Relaxed point defects in Ga4SSe3 (Cm)

Each is one defect in a periodic cell, named by the atoms that it adds and removes. Nearby atoms may have rearranged, and its site needn't be the most stable one. Unless it was free, the lattice is the bulk crystal's, which may come from another functional.

One interstitial S atom (Ga24S7Se18, charge -3, atomic moments summing to 0.5 μB), loosely relaxed in r2SCAN+rVV10:
49
Lattice="-4.2891 3.711 -7.9879 2.1379 -7.4219 -7.9843 -8.565 -3.711 7.9806" pbc="T T T"
Ga -2.13 -3.743 -14.74
Se -2.167 -3.795 -10.585
Se -5.339 -5.479 -10.275
Se -5.226 -1.711 -10.257
Ga -7.522 -5.429 -9.18
Ga -4.164 -3.602 -9.154
Ga -4.092 0.265 -9.107
Ga -0.928 -5.184 -8.932
S -1.739 -1.215 -7.904
Ga -0.57 -3.019 -7.258
Ga -4.354 -7.466 -6.759
Ga -7.544 -5.533 -6.765
Ga -4.117 -3.681 -6.711
Ga -7.465 -1.858 -6.739
Ga -4.29 0.071 -6.662
Ga -1.23 -5.786 -6.585
S -8.574 -7.365 -5.798
Se -5.364 -5.56 -5.643
Se 1.064 -5.602 -5.575
S -2.121 -3.893 -5.563
Se -5.522 1.922 -5.573
Se -8.541 -3.71 -5.496
Se -5.336 -1.898 -5.519
Se -2.314 -7.627 -5.413
Se -2.403 0.323 -5.207
S -10.778 -3.399 -2.76
Se -7.409 -5.54 -2.521
Se -4.259 -3.647 -2.398
Se -7.498 -1.773 -2.377
Se -1.151 -1.732 -2.391
Se -10.713 0.13 -2.399
Se -7.46 -9.166 -2.284
S -4.222 -7.304 -2.229
S -4.284 0.147 -2.183
Ga -9.796 -5.332 -2.024
Ga -6.436 -3.668 -1.277
Ga -9.759 -1.865 -1.268
Ga -3.132 -5.477 -1.179
Ga -3.292 -1.692 -1.227
Ga -6.343 0.058 -1.188
Ga -6.356 -7.319 -1.133
Ga -6.484 -3.774 1.151
Ga -9.911 -1.992 1.183
Ga -3.321 -1.893 1.194
Ga -6.395 -7.395 1.299
S -4.343 -3.759 2.179
Se -7.642 -1.915 2.265
Se -7.544 -5.562 2.372
Ga -8.56 -3.671 6.79

Ga in place of one Se atom (Ga25S6Se17, charge +1), relaxed in r2SCAN+rVV10:
48
Lattice="-4.2891 3.711 -7.9879 2.1379 -7.4219 -7.9843 -8.565 -3.711 7.9806" pbc="T T T"
Ga -2.198 -3.747 -14.761
Se -2.141 -3.687 -10.401
Se -5.351 -1.838 -10.359
Se -5.378 -5.465 -10.316
Ga -7.572 -5.574 -9.203
Ga -1.098 -5.539 -9.19
Ga -4.268 0.031 -9.206
Ga -4.228 -3.622 -9.123
Ga -4.291 -7.677 -6.9
Ga -7.652 -5.841 -6.766
Ga -1.094 -5.514 -6.757
Ga -0.996 -1.848 -6.787
Ga -4.299 0.015 -6.776
Ga -4.05 -3.576 -6.657
Ga -7.481 -1.878 -6.748
Ga -5.401 -5.391 -5.882
S -8.701 -7.543 -5.681
S -1.983 -3.636 -5.678
Se -2.263 -7.381 -5.602
Se 1.06 -5.588 -5.58
Se -8.492 -3.801 -5.557
Se -2.155 -0.038 -5.585
Se -5.44 1.839 -5.584
Se -5.346 -1.797 -5.54
Se -7.507 -9.267 -2.382
Se -7.453 -5.569 -2.405
Se -4.277 -3.721 -2.417
Se -7.528 -1.852 -2.407
Se -1.092 -1.839 -2.403
Se -10.731 -0.013 -2.432
S -4.275 -7.413 -2.221
S -10.712 -3.704 -2.244
S -4.295 0.034 -2.219
Ga -6.447 0.05 -1.345
Ga -6.382 -7.431 -1.203
Ga -3.214 -5.583 -1.199
Ga -9.635 -5.53 -1.246
Ga -6.412 -3.697 -1.239
Ga -9.688 -1.868 -1.217
Ga -3.242 -1.822 -1.236
Ga -6.366 -7.475 1.23
Ga -6.359 -3.757 1.192
Ga -9.707 -1.871 1.223
Ga -3.265 -1.911 1.204
S -4.283 -3.736 2.245
Se -7.411 -5.577 2.39
Se -7.532 -1.899 2.405
Ga -8.578 -3.709 6.761

Ga in place of one Se atom (Ga25S6Se17, charge +3), relaxed in r2SCAN+rVV10:
48
Lattice="-4.2891 3.711 -7.9879 2.1379 -7.4219 -7.9843 -8.565 -3.711 7.9806" pbc="T T T"
Ga -2.189 -3.731 -14.945
Ga -1.676 -3.738 -11.701
Se -5.33 -5.557 -10.382
Se -5.298 -1.893 -10.378
Ga -7.558 -5.54 -9.225
Ga -4.262 -0.006 -9.191
Ga -0.96 -5.874 -9.032
Ga -4.59 -3.733 -9.019
Ga -7.521 -5.526 -6.768
Ga -7.517 -1.837 -6.766
Ga -4.268 -0.025 -6.755
Ga -4.316 -7.441 -6.745
Ga -1.148 -5.577 -6.602
Ga -4.273 -3.736 -6.588
Ga -1.09 -1.934 -6.628
S -8.661 -7.437 -5.843
Se 1.115 -5.615 -5.628
Se -8.58 -3.705 -5.557
S -2.155 -3.739 -5.643
Se -5.374 -1.837 -5.553
Se -2.154 -0.026 -5.556
Se -5.332 1.883 -5.618
Se -2.189 -7.471 -5.523
Se -5.404 -5.619 -5.533
Se -1.092 -1.919 -2.46
Se -10.7 0.013 -2.481
Se -7.583 -9.232 -2.446
Se -7.544 -5.567 -2.416
Se -4.28 -3.722 -2.42
Se -7.493 -1.839 -2.405
S -4.303 -7.424 -2.266
S -10.709 -3.731 -2.25
S -4.287 0.007 -2.235
Ga -6.41 -7.416 -1.23
Ga -3.25 -5.603 -1.222
Ga -6.41 -3.673 -1.216
Ga -3.209 -1.883 -1.217
Ga -9.652 -1.836 -1.247
Ga -6.408 -0.005 -1.187
Ga -9.518 -5.289 -1.068
Ga -6.383 -7.412 1.203
Ga -6.401 -3.726 1.228
Ga -9.642 -1.901 1.205
Ga -3.273 -1.888 1.236
S -4.286 -3.731 2.246
Se -7.473 -5.607 2.413
Se -7.521 -1.879 2.404
Ga -8.574 -3.754 6.592

Ga in place of one Se atom (Ga25S6Se17, charge -1), relaxed in r2SCAN+rVV10:
48
Lattice="-4.2891 3.711 -7.9879 2.1379 -7.4219 -7.9843 -8.565 -3.711 7.9806" pbc="T T T"
Ga -2.144 -3.737 -14.793
Se -2.16 -3.717 -10.407
Se -5.356 -1.857 -10.393
Se -5.356 -5.565 -10.154
Ga -1.115 -5.582 -9.196
Ga -4.273 0.005 -9.236
Ga -7.614 -5.535 -9.093
Ga -4.244 -3.631 -9.072
Ga -1.117 -5.56 -6.756
Ga -7.511 -1.864 -6.768
Ga -1.066 -1.872 -6.817
Ga -4.294 0.019 -6.813
Ga -4.237 -7.513 -6.616
Ga -7.629 -5.585 -6.635
Ga -4.212 -3.637 -6.612
Ga -5.374 -5.576 -5.975
S -8.666 -7.479 -5.724
Se 1.078 -5.57 -5.65
S -2.047 -3.669 -5.728
Se -8.678 -3.648 -5.553
Se -5.377 -1.747 -5.567
Se -2.16 -0.021 -5.637
Se -5.355 1.844 -5.626
Se -2.051 -7.493 -5.545
Se -7.482 -5.561 -2.46
Se -7.513 -9.28 -2.394
Se -4.282 -3.722 -2.422
Se -1.074 -1.852 -2.435
Se -7.499 -1.84 -2.397
Se -10.695 -0.002 -2.418
S -4.281 -7.403 -2.278
S -10.702 -3.7 -2.242
S -4.281 0.007 -2.247
Ga -6.388 -7.409 -1.263
Ga -9.65 -5.559 -1.27
Ga -6.434 -3.707 -1.255
Ga -3.224 -1.822 -1.251
Ga -3.218 -5.597 -1.224
Ga -9.646 -1.861 -1.209
Ga -6.356 -0.07 -1.082
Ga -6.437 -7.414 1.16
Ga -6.398 -3.751 1.173
Ga -3.205 -1.891 1.181
Ga -9.65 -1.818 1.229
S -4.285 -3.717 2.178
Se -7.503 -5.59 2.342
Se -7.497 -1.984 2.412
Ga -8.549 -3.722 6.732

Ga in place of one Se atom (Ga25S6Se17, charge -3), loosely relaxed in r2SCAN+rVV10:
48
Lattice="-4.2891 3.711 -7.9879 2.1379 -7.4219 -7.9843 -8.565 -3.711 7.9806" pbc="T T T"
Ga -2.089 -3.736 -14.795
Se -5.373 -5.585 -10.355
Se -2.185 -3.72 -10.369
Se -5.362 -1.879 -10.381
Ga -1.097 -5.586 -9.206
Ga -4.284 -0.014 -9.234
Ga -7.514 -5.54 -9.035
Ga -4.328 -3.755 -9.035
Ga -1.104 -5.558 -6.767
Ga -7.531 -1.85 -6.796
Ga -1.128 -1.919 -6.784
Ga -4.313 -0.026 -6.811
Ga -4.482 -7.103 -6.639
Ga -7.097 -5.61 -6.562
Ga -4.487 -4.11 -6.555
S -8.597 -7.468 -5.798
S -2.14 -3.73 -5.795
Se 1.098 -5.574 -5.665
Se -5.39 -1.829 -5.656
Se -2.136 -7.446 -5.629
Se -8.619 -3.684 -5.639
Se -2.178 -0.03 -5.624
Se -5.35 1.84 -5.643
Ga -5.349 -5.678 -4.8
Se -7.501 -9.285 -2.426
Se -7.551 -5.576 -2.443
Se -4.281 -3.674 -2.441
Se -7.521 -1.852 -2.418
Se -1.079 -1.855 -2.427
Se -10.69 -0.004 -2.415
S -4.272 -7.425 -2.274
S -10.73 -3.726 -2.266
S -4.271 0.016 -2.268
Ga -6.385 -7.415 -1.281
Ga -3.243 -5.581 -1.251
Ga -6.448 -3.715 -1.285
Ga -9.692 -5.562 -1.225
Ga -9.67 -1.888 -1.234
Ga -3.236 -1.801 -1.232
Ga -6.397 -0.007 -1.107
Ga -6.396 -7.426 1.143
Ga -6.418 -3.73 1.143
Ga -9.666 -1.846 1.203
Ga -3.232 -1.843 1.194
S -4.304 -3.698 2.151
Se -7.508 -5.6 2.312
Se -7.492 -1.917 2.293
Ga -8.54 -3.72 6.727

Ga in place of one Se atom (Ga25S6Se17, charge +2, atomic moments summing to 0.6 μB), loosely relaxed in r2SCAN+rVV10:
48
Lattice="-4.2891 3.711 -7.9879 2.1379 -7.4219 -7.9843 -8.565 -3.711 7.9806" pbc="T T T"
Ga -2.198 -3.737 -14.953
Ga -1.662 -3.473 -11.717
Se -5.288 -5.557 -10.354
Se -5.175 -2.006 -10.27
Ga -7.511 -5.53 -9.264
Ga -4.28 -0.014 -9.192
Ga -1.36 -5.48 -9.077
Ga -3.976 -3.886 -9.09
Ga -4.327 -7.465 -6.759
Ga -7.507 -5.541 -6.821
Ga -7.51 -1.858 -6.776
Ga -4.286 -0.006 -6.757
Ga -1.181 -5.562 -6.618
Ga -4.224 -3.751 -6.624
Ga -1.128 -1.974 -6.563
S -8.641 -7.44 -5.905
Se 1.102 -5.604 -5.658
Se -5.403 -5.621 -5.568
Se -8.575 -3.733 -5.577
Se -5.363 -1.857 -5.583
Se -2.162 -0.012 -5.559
Se -5.334 1.893 -5.596
Se -2.209 -7.471 -5.514
S -2.154 -3.755 -5.523
Se -1.109 -1.911 -2.455
Se -10.736 0.01 -2.474
Se -7.737 -9.197 -2.362
Se -7.581 -5.586 -2.365
Se -4.247 -3.731 -2.378
Se -7.501 -1.869 -2.43
S -4.3 -7.426 -2.287
S -10.717 -3.779 -2.214
S -4.309 0.038 -2.186
Ga -9.659 -1.864 -1.273
Ga -6.414 -7.45 -1.248
Ga -3.167 -5.657 -1.228
Ga -6.412 -3.693 -1.223
Ga -3.22 -1.826 -1.2
Ga -6.43 -0.04 -1.209
Ga -9.615 -5.434 -1.027
Ga -6.38 -7.411 1.183
Ga -6.405 -3.728 1.221
Ga -9.639 -1.907 1.178
Ga -3.262 -1.87 1.247
S -4.281 -3.739 2.224
Se -7.474 -5.613 2.406
Se -7.535 -1.898 2.406
Ga -8.645 -3.707 6.588

Ga in place of one Se atom (Ga25S6Se17, charge -2, atomic moments summing to 0.5 μB), loosely relaxed in r2SCAN+rVV10:
48
Lattice="-4.2891 3.711 -7.9879 2.1379 -7.4219 -7.9843 -8.565 -3.711 7.9806" pbc="T T T"
Ga -2.124 -3.732 -14.803
Se -2.183 -3.722 -10.38
Se -5.348 -1.878 -10.384
Se -5.358 -5.576 -10.256
Ga -4.268 0.002 -9.257
Ga -1.098 -5.587 -9.205
Ga -7.542 -5.538 -9.05
Ga -4.294 -3.703 -9.039
Ga -1.098 -5.556 -6.764
Ga -1.078 -1.88 -6.82
Ga -7.522 -1.843 -6.797
Ga -4.298 0.02 -6.833
Ga -4.349 -7.313 -6.565
Ga -7.389 -5.599 -6.574
Ga -4.322 -3.837 -6.562
S -8.645 -7.489 -5.763
S -2.061 -3.683 -5.769
Se 1.097 -5.563 -5.663
Se -2.057 -7.481 -5.593
Se -8.665 -3.645 -5.617
Se -5.384 -1.754 -5.629
Se -2.172 -0.029 -5.641
Se -5.352 1.849 -5.64
Ga -5.369 -5.575 -5.285
Se -7.509 -5.565 -2.488
Se -4.274 -3.699 -2.469
Se -1.069 -1.85 -2.454
Se -7.511 -9.284 -2.434
Se -7.5 -1.823 -2.393
Se -10.686 0.011 -2.409
S -4.264 -7.426 -2.271
S -10.706 -3.703 -2.274
S -4.297 0.017 -2.244
Ga -6.388 -7.411 -1.303
Ga -9.661 -5.554 -1.271
Ga -3.233 -5.582 -1.255
Ga -6.428 -3.713 -1.298
Ga -3.226 -1.814 -1.264
Ga -9.655 -1.87 -1.225
Ga -6.386 -0.017 -1.051
Ga -6.426 -7.415 1.124
Ga -6.402 -3.74 1.135
Ga -3.21 -1.882 1.167
Ga -9.656 -1.838 1.214
S -4.299 -3.703 2.159
Se -7.496 -5.59 2.315
Se -7.496 -1.974 2.354
Ga -8.55 -3.716 6.717

Ga in place of one S atom (Ga25S5Se18, charge +1), loosely relaxed in r2SCAN+rVV10:
48
Lattice="-4.2891 3.711 -7.9879 2.1379 -7.4219 -7.9843 -8.565 -3.711 7.9806" pbc="T T T"
Ga -2.158 -3.726 -14.784
Se -5.262 -5.572 -10.393
Se -2.129 -3.711 -10.393
Se -5.235 -1.849 -10.391
Ga -1.205 -5.66 -9.194
Ga -4.214 -3.715 -9.189
Ga -4.249 0.045 -9.184
Ga -7.299 -5.354 -9.131
Ga -4.28 -7.459 -6.79
Ga -1.118 -5.566 -6.763
Ga -1.115 -1.883 -6.763
Ga -4.28 -0.014 -6.758
Ga -7.509 -5.562 -6.694
Ga -4.216 -3.715 -6.739
Ga -7.483 -1.908 -6.749
S -8.59 -7.418 -5.793
Se 1.062 -5.562 -5.652
S -2.124 -3.733 -5.715
Se -2.162 -7.466 -5.574
Se -5.316 -5.615 -5.558
Se -8.651 -3.728 -5.608
Se -5.334 -1.884 -5.567
Se -2.149 -0.01 -5.568
Se -5.349 1.836 -5.583
Ga -4.596 -7.418 -2.687
Se -7.692 -9.382 -2.448
Se -7.661 -5.474 -2.421
Se -7.508 -1.856 -2.415
Se -1.064 -1.861 -2.407
Se -4.269 -3.886 -2.347
S -4.334 -0.09 -2.253
Se -10.673 0.203 -2.342
S -10.723 -3.627 -2.239
Ga -6.692 -7.452 -1.414
Ga -3.016 -5.819 -1.202
Ga -9.751 -5.495 -1.203
Ga -6.439 -3.73 -1.221
Ga -3.215 -1.901 -1.227
Ga -9.633 -1.826 -1.21
Ga -6.404 -0.05 -1.224
Ga -6.438 -7.45 1.076
Ga -6.398 -3.735 1.213
Ga -3.202 -1.914 1.215
Ga -9.665 -1.839 1.233
S -4.264 -3.764 2.184
Se -7.495 -5.619 2.323
Se -7.486 -1.861 2.425
Ga -8.586 -3.681 6.745

Ga in place of one S atom (Ga25S5Se18, charge +3), relaxed in r2SCAN+rVV10:
48
Lattice="-4.2891 3.711 -7.9879 2.1379 -7.4219 -7.9843 -8.565 -3.711 7.9806" pbc="T T T"
Ga -2.154 -3.716 -14.735
Se -5.388 -5.532 -10.434
Se -2.17 -3.692 -10.428
Se -5.357 -1.833 -10.404
Ga -1.206 -5.573 -9.206
Ga -4.296 -3.694 -9.202
Ga -4.224 0.053 -9.213
Ga -7.319 -5.848 -9.048
Ga -4.237 -7.353 -6.866
Ga -1.095 -5.515 -6.757
Ga -4.24 -3.695 -6.762
Ga -1.092 -1.865 -6.772
Ga -4.28 0.012 -6.774
Ga -7.524 -5.601 -6.625
Ga -7.484 -1.837 -6.634
S -8.609 -7.433 -5.7
S -2.14 -3.697 -5.743
Se -2.163 -7.426 -5.604
Se -5.326 -5.592 -5.581
Se 1.048 -5.584 -5.565
Se -5.315 -1.852 -5.56
Se -2.151 -0.004 -5.567
Se -5.37 1.842 -5.59
Se -8.567 -3.714 -5.537
Ga -4.82 -8.319 -3.293
Se -7.535 -9.285 -2.426
Se -7.48 -5.562 -2.42
Se -4.277 -3.709 -2.432
Se -7.496 -1.872 -2.421
Se -1.061 -1.83 -2.416
Se -10.716 0.015 -2.423
S -10.682 -3.69 -2.278
S -4.289 0.01 -2.316
Ga -6.379 -0.009 -1.305
Ga -9.683 -5.549 -1.231
Ga -6.406 -3.709 -1.223
Ga -9.605 -1.939 -1.209
Ga -3.217 -1.778 -1.241
Ga -6.707 -7.424 -1.104
Ga -3.011 -5.217 -1.062
Ga -6.333 -3.793 1.216
Ga -3.217 -1.874 1.203
Ga -9.757 -1.823 1.236
Ga -6.411 -7.445 1.327
S -4.27 -3.701 2.27
Se -7.476 -1.823 2.282
Se -7.496 -5.572 2.406
Ga -8.584 -3.713 6.788

Ga in place of one S atom (Ga25S5Se18, charge -3), loosely relaxed in r2SCAN+rVV10:
48
Lattice="-4.2891 3.711 -7.9879 2.1379 -7.4219 -7.9843 -8.565 -3.711 7.9806" pbc="T T T"
Se -5.393 -5.578 -10.364
Se -2.199 -3.723 -10.435
Se -5.38 -1.862 -10.398
Ga -1.081 -5.588 -9.267
Ga -4.322 -3.726 -9.211
Ga -4.268 -0.001 -9.219
Ga -7.55 -5.577 -9.041
Ga -4.305 -7.433 -6.776
Ga -1.074 -5.543 -6.837
Ga -4.286 -3.741 -6.793
Ga -7.547 -1.857 -6.812
Ga -1.115 -1.895 -6.835
Ga -4.291 -0.003 -6.786
Ga -10.298 -7.436 -6.561
Ga -7.744 -5.942 -6.577
S -2.155 -3.735 -5.826
Se -2.129 -7.424 -5.659
Se -2.156 -0.092 -5.651
Se -5.35 -5.567 -5.649
Se 1.008 -5.541 -5.645
Se -8.595 -3.675 -5.638
Se -5.388 -1.876 -5.648
Se -5.408 1.806 -5.64
Ga -8.554 -7.514 -4.807
Se -7.477 -9.304 -2.424
Se -7.496 -5.541 -2.422
Se -4.288 -3.699 -2.445
Se -1.058 -1.852 -2.396
Se -7.504 -1.837 -2.42
S -10.728 -3.719 -2.27
Se -10.726 -0.022 -2.349
S -4.287 -0.004 -2.279
S -4.291 -7.432 -2.247
Ga -9.685 -5.552 -1.282
Ga -3.259 -5.594 -1.251
Ga -3.216 -1.834 -1.253
Ga -6.405 -7.427 -1.247
Ga -6.429 -3.679 -1.243
Ga -6.404 -0.003 -1.227
Ga -9.654 -1.893 -1.089
Ga -6.428 -7.446 1.19
Ga -6.393 -3.693 1.179
Ga -3.215 -1.901 1.178
Ga -9.828 -1.561 1.371
S -4.28 -3.731 2.184
Se -7.517 -5.564 2.302
Se -7.448 -1.895 2.349
Ga -8.573 -3.707 6.955

Ga in place of one S atom (Ga25S5Se18, charge +2, atomic moments summing to 0.6 μB), loosely relaxed in r2SCAN+rVV10:
48
Lattice="-4.2891 3.711 -7.9879 2.1379 -7.4219 -7.9843 -8.565 -3.711 7.9806" pbc="T T T"
Ga -2.171 -3.754 -14.75
Se -5.531 -5.516 -10.356
Se -2.174 -3.715 -10.436
Se -5.417 -1.872 -10.348
Ga -1.115 -5.584 -9.256
Ga -4.298 -3.738 -9.228
Ga -4.251 0.022 -9.197
Ga -7.685 -5.476 -9.101
Ga -4.324 -7.466 -6.945
Ga -1.088 -5.497 -6.815
Ga -4.208 -3.687 -6.797
Ga -1.091 -1.883 -6.761
Ga -4.281 -0.015 -6.759
Ga -7.63 -5.606 -6.648
Ga -7.549 -1.94 -6.573
S -8.637 -7.467 -5.699
Se -2.189 -7.444 -5.716
Se -5.341 -5.609 -5.688
S -2.14 -3.724 -5.73
Se 1.02 -5.616 -5.568
Se -5.333 -1.892 -5.571
Se -2.15 -0.022 -5.564
Se -5.391 1.808 -5.576
Se -8.592 -3.771 -5.376
Ga -4.054 -7.057 -3.643
Se -7.469 -9.279 -2.382
Se -4.305 -3.8 -2.364
Se -7.529 -1.908 -2.449
Se -1.079 -1.874 -2.425
Se -10.722 0.038 -2.364
Se -7.393 -5.671 -2.299
S -4.306 -0.016 -2.3
S -10.69 -3.722 -2.222
Ga -6.454 -0.018 -1.367
Ga -3.229 -1.84 -1.26
Ga -9.646 -5.599 -1.221
Ga -6.454 -3.718 -1.189
Ga -9.645 -1.879 -1.202
Ga -6.284 -7.552 -1.088
Ga -3.178 -5.53 -1.042
Ga -6.399 -3.73 1.248
Ga -3.206 -1.965 1.186
Ga -9.69 -1.838 1.244
Ga -6.396 -7.456 1.372
S -4.288 -3.743 2.262
Se -7.509 -5.575 2.422
Se -7.484 -1.816 2.398
Ga -8.591 -3.746 6.767

Ga in place of one S atom (Ga25S5Se18, charge -2, atomic moments summing to 0.5 μB), loosely relaxed in r2SCAN+rVV10:
48
Lattice="-4.2891 3.711 -7.9879 2.1379 -7.4219 -7.9843 -8.565 -3.711 7.9806" pbc="T T T"
Ga -2.034 -3.717 -14.539
Se -2.167 -3.718 -10.468
Se -5.402 -5.587 -10.362
Se -5.369 -1.846 -10.405
Ga -1.088 -5.591 -9.281
Ga -4.303 -3.723 -9.254
Ga -4.265 0 -9.198
Ga -7.526 -5.533 -9.025
Ga -4.311 -7.44 -6.767
Ga -1.105 -5.546 -6.848
Ga -4.255 -3.729 -6.827
Ga -1.098 -1.917 -6.834
Ga -7.537 -1.828 -6.822
Ga -4.29 -0.006 -6.763
Ga -7.594 -5.67 -6.553
S -2.154 -3.737 -5.826
Se -2.135 -7.426 -5.654
Se -5.385 -1.895 -5.656
Se -5.276 -5.538 -5.605
Se 0.955 -5.501 -5.606
Se -8.611 -3.601 -5.594
Se -2.164 -0.161 -5.588
Se -5.457 1.768 -5.589
Ga -8.567 -7.461 -5.285
Se -4.287 -3.7 -2.457
Se -7.484 -9.307 -2.435
Se -7.497 -5.563 -2.441
Se -1.062 -1.854 -2.381
Se -7.529 -1.843 -2.391
S -4.302 -0.01 -2.281
S -4.284 -7.437 -2.233
S -10.719 -3.703 -2.234
Se -10.716 -0.02 -2.239
Ga -6.411 -7.437 -1.253
Ga -9.672 -5.557 -1.283
Ga -3.25 -5.584 -1.26
Ga -6.426 -3.695 -1.26
Ga -3.232 -1.835 -1.252
Ga -6.41 -0.009 -1.219
Ga -9.645 -1.914 -1.036
Ga -6.431 -7.448 1.189
Ga -6.38 -3.73 1.165
Ga -3.242 -1.904 1.179
Ga -9.696 -1.801 1.438
S -4.284 -3.73 2.19
Se -7.512 -5.573 2.315
Se -7.385 -1.932 2.396
Ga -8.61 -3.715 6.945

Se in place of one Ga atom (Ga23S6Se19, charge +1), loosely relaxed in r2SCAN+rVV10:
48
Lattice="-4.2891 3.711 -7.9879 2.1379 -7.4219 -7.9843 -8.565 -3.711 7.9806" pbc="T T T"
Ga -2.036 -3.732 -14.647
Se -5.272 -5.533 -10.373
Se -2.121 -3.698 -10.41
Se -5.353 -1.841 -10.341
Ga -7.554 -5.59 -9.703
Ga -1.105 -5.578 -9.207
Ga -4.211 -3.629 -9.159
Ga -4.25 0.016 -9.145
Se -6.994 -4.692 -7.346
Ga -4.292 -7.531 -6.857
Ga -1.077 -5.528 -6.766
Ga -4.108 -3.597 -6.729
Ga -1.05 -1.862 -6.74
Ga -7.507 -1.641 -6.726
Ga -4.268 0.023 -6.71
Se -5.413 -5.547 -5.776
Se -8.531 -3.748 -5.774
S -8.582 -7.435 -5.686
S -2.059 -3.698 -5.674
Se -2.206 -7.369 -5.591
Se 1.06 -5.576 -5.56
Se -5.402 1.847 -5.556
Se -5.358 -1.844 -5.544
Se -2.134 -0.037 -5.535
Se -7.518 -9.324 -2.422
Se -7.503 -5.551 -2.425
Se -4.299 -3.689 -2.43
Se -7.541 -1.89 -2.413
Se -10.783 -0.11 -2.383
Se -1.07 -1.858 -2.339
S -4.276 0.002 -2.262
S -4.31 -7.341 -2.2
S -10.702 -3.713 -2.197
Ga -6.495 -7.446 -1.282
Ga -6.384 -0.07 -1.285
Ga -9.64 -5.552 -1.205
Ga -3.196 -5.475 -1.172
Ga -6.422 -3.721 -1.216
Ga -3.247 -1.825 -1.211
Ga -9.634 -1.931 -1.103
Ga -6.516 -7.496 1.129
Ga -6.396 -3.705 1.222
Ga -3.239 -1.84 1.234
Ga -9.732 -1.771 1.323
S -4.321 -3.623 2.322
Se -7.414 -5.616 2.389
Se -7.504 -1.865 2.404
Ga -8.638 -3.706 6.879

Se in place of one Ga atom (Ga23S6Se19, charge +3), loosely relaxed in r2SCAN+rVV10:
48
Lattice="-4.2891 3.711 -7.9879 2.1379 -7.4219 -7.9843 -8.565 -3.711 7.9806" pbc="T T T"
Ga -2.155 -3.705 -14.723
Se -5.423 -5.437 -10.398
Se -2.126 -3.668 -10.433
Se -5.361 -1.849 -10.362
Ga -7.601 -5.569 -9.205
Ga -1.06 -5.484 -9.229
Ga -4.213 -3.64 -9.209
Ga -4.257 0.008 -9.189
Ga -7.64 -5.626 -6.778
Ga -1.049 -5.42 -6.8
Ga -4.153 -3.637 -6.783
Se -4.297 -7.423 -6.735
Ga -7.5 -1.879 -6.735
Ga -1.069 -1.842 -6.743
Ga -4.274 -0.01 -6.745
S -8.61 -7.426 -5.675
S -2.114 -3.683 -5.68
Se -2.171 -7.42 -5.603
Se -5.343 -5.607 -5.586
Se -5.396 1.844 -5.559
Se 1.026 -5.581 -5.531
Se -8.55 -3.756 -5.518
Se -5.336 -1.9 -5.549
Se -2.125 0.026 -5.529
Se -7.478 -9.274 -2.39
Se -7.481 -5.572 -2.375
Se -4.269 -3.75 -2.437
Se -7.557 -1.962 -2.407
Se -1.065 -1.855 -2.378
Se -10.743 0.009 -2.436
S -4.289 -7.423 -2.211
S -10.712 -3.708 -2.236
S -4.185 0.009 -2.232
Ga -6.392 0.013 -2.004
Ga -6.402 -7.427 -1.183
Ga -3.219 -5.606 -1.188
Ga -9.644 -5.52 -1.207
Ga -6.361 -3.765 -1.217
Ga -9.742 -1.854 -1.231
Ga -3.209 -1.918 -1.241
Ga -6.309 -3.799 1.208
Ga -3.203 -2.002 1.187
Ga -9.78 -1.797 1.199
Ga -6.415 -7.436 1.26
S -4.259 -3.75 2.309
Se -7.48 -5.549 2.438
Se -7.495 -1.84 2.395
Ga -8.584 -3.709 6.792

Se in place of one Ga atom (Ga23S6Se19, charge -1), loosely relaxed in r2SCAN+rVV10:
48
Lattice="-4.2891 3.711 -7.9879 2.1379 -7.4219 -7.9843 -8.565 -3.711 7.9806" pbc="T T T"
Ga -2.145 -3.712 -14.813
Se -5.25 -5.492 -10.325
Se -5.304 -1.839 -10.337
Se -2.019 -3.497 -10.121
Ga -4.15 0.075 -9.28
Ga -7.462 -5.506 -9.207
Ga -1.11 -5.586 -9.143
Ga -4.25 -3.629 -9.075
Ga -4.281 -7.448 -6.821
Ga -7.541 -5.593 -6.782
Ga -7.557 -1.854 -6.829
Ga -4.317 0.024 -6.84
Ga -1.141 -5.556 -6.704
Ga -4.29 -3.726 -6.658
Ga -1.285 -2.029 -6.225
S -8.603 -7.456 -5.806
Se 1.08 -5.534 -5.67
Se -2.185 -7.476 -5.555
Se -5.381 -5.632 -5.619
Se -8.619 -3.714 -5.631
Se -5.413 -1.809 -5.61
Se -5.401 1.868 -5.628
Se -2.247 0.056 -5.509
S -2.284 -3.917 -5.421
Se -7.218 -5.593 -2.821
Se -7.531 -9.232 -2.355
Se -4.241 -3.65 -2.407
S -10.798 -3.582 -2.446
Se -7.527 -1.825 -2.436
Se -1.09 -1.79 -2.393
Se -10.671 0.09 -2.43
S -4.183 -7.431 -2.282
S -4.283 0.045 -2.276
Ga -6.373 -7.276 -1.368
Ga -6.495 -3.818 -1.423
Ga -3.212 -5.567 -1.271
Ga -9.746 -1.942 -1.345
Ga -6.381 -0.019 -1.253
Ga -3.227 -1.773 -1.238
Se -9.256 -6.068 -0.494
Ga -6.496 -3.758 1.033
Ga -6.453 -7.365 1.081
Ga -9.706 -1.869 1.099
Ga -3.275 -1.87 1.182
S -4.369 -3.729 2.112
Se -7.544 -1.901 2.265
Se -7.484 -5.564 2.417
Ga -8.531 -3.659 6.717
